Relaxed structures from a DFT study of HfCp(NMe2)3 adsorbed on Ru(0001), with a full layer of H in fcc hollows

They can include metastable forms and reference structures, such as a clean host or a free molecule. Learned potentials proposed many of the starting structures, and made any amorphous part.

A slab (C11H39HfN3Ru64), relaxed in vdW-DF2 with the first 32 atoms held:
118
Lattice="11.1785 0 0 -5.5893 9.6809 0 0 0 32.1222" pbc="T T F"
Ru 0 1.613 5.181
Ru 2.795 1.613 5.181
Ru 5.589 1.613 5.181
Ru 8.384 1.613 5.181
Ru -1.398 4.034 5.181
Ru 1.398 4.034 5.181
Ru 4.191 4.034 5.181
Ru 6.987 4.034 5.181
Ru -2.795 6.455 5.181
Ru 0 6.455 5.181
Ru 2.795 6.455 5.181
Ru 5.589 6.455 5.181
Ru -4.191 8.874 5.181
Ru -1.398 8.874 5.181
Ru 1.398 8.874 5.181
Ru 4.191 8.874 5.181
Ru 1.398 0.807 7.384
Ru 4.191 0.807 7.384
Ru 6.987 0.807 7.384
Ru 9.782 0.807 7.384
Ru 0 3.227 7.384
Ru 2.795 3.227 7.384
Ru 5.589 3.227 7.384
Ru 8.384 3.227 7.384
Ru -1.398 5.647 7.384
Ru 1.398 5.647 7.384
Ru 4.191 5.647 7.384
Ru 6.987 5.647 7.384
Ru -2.795 8.068 7.384
Ru 0 8.068 7.384
Ru 2.795 8.068 7.384
Ru 5.589 8.068 7.384
Ru 0.004 1.609 9.559
Ru 2.802 1.61 9.557
Ru 5.596 1.61 9.563
Ru 8.388 1.611 9.564
Ru -1.393 4.031 9.573
Ru 1.405 4.033 9.562
Ru 4.197 4.029 9.567
Ru 6.992 4.029 9.572
Ru -2.788 6.452 9.569
Ru 0.004 6.452 9.566
Ru 2.8 6.452 9.565
Ru 5.592 6.453 9.571
Ru -4.185 8.87 9.568
Ru -1.391 8.869 9.568
Ru 1.403 8.87 9.57
Ru 4.198 8.87 9.569
Ru 1.404 0.841 11.712
Ru 4.179 0.818 11.746
Ru 6.995 0.805 11.747
Ru 0.034 3.205 11.715
Ru 2.773 3.204 11.723
Ru 5.601 3.222 11.746
Ru 4.199 5.648 11.745
Ru 6.995 5.648 11.745
Ru 9.804 0.814 11.751
Ru 8.39 3.226 11.754
Ru -1.397 5.644 11.752
Ru 1.404 5.626 11.751
Ru -2.788 8.053 11.754
Ru 0.008 8.059 11.75
Ru 2.803 8.061 11.755
Ru 5.597 8.057 11.752
H 5.593 0.001 12.749
H 0.015 0.021 12.759
H 2.791 0.01 12.763
H -1.367 2.413 12.774
H 4.171 2.416 12.785
H 6.995 2.412 12.786
H -2.783 4.828 12.787
H 0.021 4.822 12.762
H 2.777 4.804 12.773
H 5.586 4.83 12.758
H -4.182 7.267 12.793
H -1.385 7.266 12.79
H 1.405 7.252 12.776
H 4.197 7.259 12.787
H 2.803 9.679 12.771
H 2.298 1.93 14.348
H 6.439 4.834 14.85
H 0.137 2.851 14.884
H 4.091 5.517 14.922
H -1.138 9.268 14.854
H 0.428 0.565 15.011
H 6.559 1.221 14.968
H 1.461 3.998 15.094
N 2.03 1.952 15.349
H -3.598 9.491 15.35
C 1.025 3.078 15.478
C 1.333 0.634 15.618
C 4.862 0.016 15.756
C 5.994 0.872 15.819
H 7.013 3.481 15.823
C 6.362 4.352 15.828
C 4.08 5.159 15.956
N 4.964 3.972 16.116
H 3.042 4.925 16.216
H 0.759 3.193 16.529
H 6.725 5.062 16.586
H 4.406 5.975 16.615
H 1.068 0.579 16.674
Hf 3.972 2.278 16.66
C -1.189 9.476 17.09
C 6.223 1.198 17.187
H -2.022 8.851 17.374
H 7.008 1.833 17.567
C 5.242 0.524 17.977
N 2.979 2.816 18.402
H 3.663 4.819 18.584
H 2.176 0.864 18.7
H 5.16 0.558 19.053
C 3.053 4.099 19.126
C 2.217 1.835 19.198
H 2.051 4.531 19.267
H 1.182 2.174 19.352
H 3.495 3.96 20.123
H 2.669 1.686 20.19
